Relaxed crystal structures

Ba(SCN)2 (C2/c), relaxed in r2SCAN:
{"group": "C2/c", "cell": {"a": 13.289, "b": 7.273, "c": 7.294, "beta": 120.63}, "sites": [["Ba", "4e", 0, 0.1871, 0.25], ["N", "8f", 0.1414, 0.0496, 0.6627], ["C", "8f", 0.2395, 0.0646, 0.802], ["S", "8f", 0.374, 0.0858, 0.9938]]}

TlSCN (Pbcm), relaxed in r2SCAN:
{"group": "Pbcm", "cell": {"a": 6.811, "b": 6.779, "c": 7.526}, "sites": [["Tl", "4c", 0.2084, 0.25, 0], ["S", "4d", 0.5969, 0.1064, 0.25], ["C", "4d", 0.7618, 0.2807, 0.25], ["N", "4d", 0.882, 0.4063, 0.25]]}

Ba(SCN)2 (P-4m2), relaxed in r2SCAN:
{"group": "P-4m2", "cell": {"a": 5.199, "c": 6.024}, "sites": [["Ba", "1a", 0, 0, 0], ["C", "2g", 0, 0.5, 0.382], ["N", "2g", 0, 0.5, 0.1858], ["S", "2g", 0, 0.5, 0.6506]]}

Ba(SCN)2 (I4cm), relaxed in r2SCAN:
{"group": "I4cm", "cell": {"a": 7.311, "c": 11.769}, "sites": [["Ba", "4a", 0, 0, 0], ["N", "8c", 0.2586, 0.7586, 0.1098], ["C", "8c", 0.2249, 0.7249, 0.2059], ["S", "8c", 0.1745, 0.6745, 0.336]]}

Sr(SCN)2 (C2/c), relaxed in r2SCAN:
{"group": "C2/c", "cell": {"a": 12.883, "b": 6.986, "c": 6.974, "beta": 119.62}, "sites": [["Sr", "4e", 0, 0.1779, 0.25], ["N", "8f", 0.136, 0.0517, 0.6542], ["C", "8f", 0.2368, 0.0636, 0.7948], ["S", "8f", 0.3748, 0.0804, 0.9873]]}

Ba(SCN)2 (C2/m), relaxed in r2SCAN:
{"group": "C2/m", "cell": {"a": 11.681, "b": 5.956, "c": 4.624, "beta": 100.25}, "sites": [["Ba", "2a", 0, 0, 0], ["C", "4i", 0.2374, 0, 0.7021], ["N", "4i", 0.1446, 0, 0.5526], ["S", "4i", 0.3618, 0, 0.9253]]}

Sr(SCN)2 (C2/m), relaxed in r2SCAN:
{"group": "C2/m", "cell": {"a": 11.511, "b": 5.794, "c": 4.273, "beta": 99.9}, "sites": [["Sr", "2a", 0, 0, 0], ["C", "4i", 0.2364, 0, 0.7031], ["N", "4i", 0.1406, 0, 0.5517], ["S", "4i", 0.3652, 0, 0.9276]]}
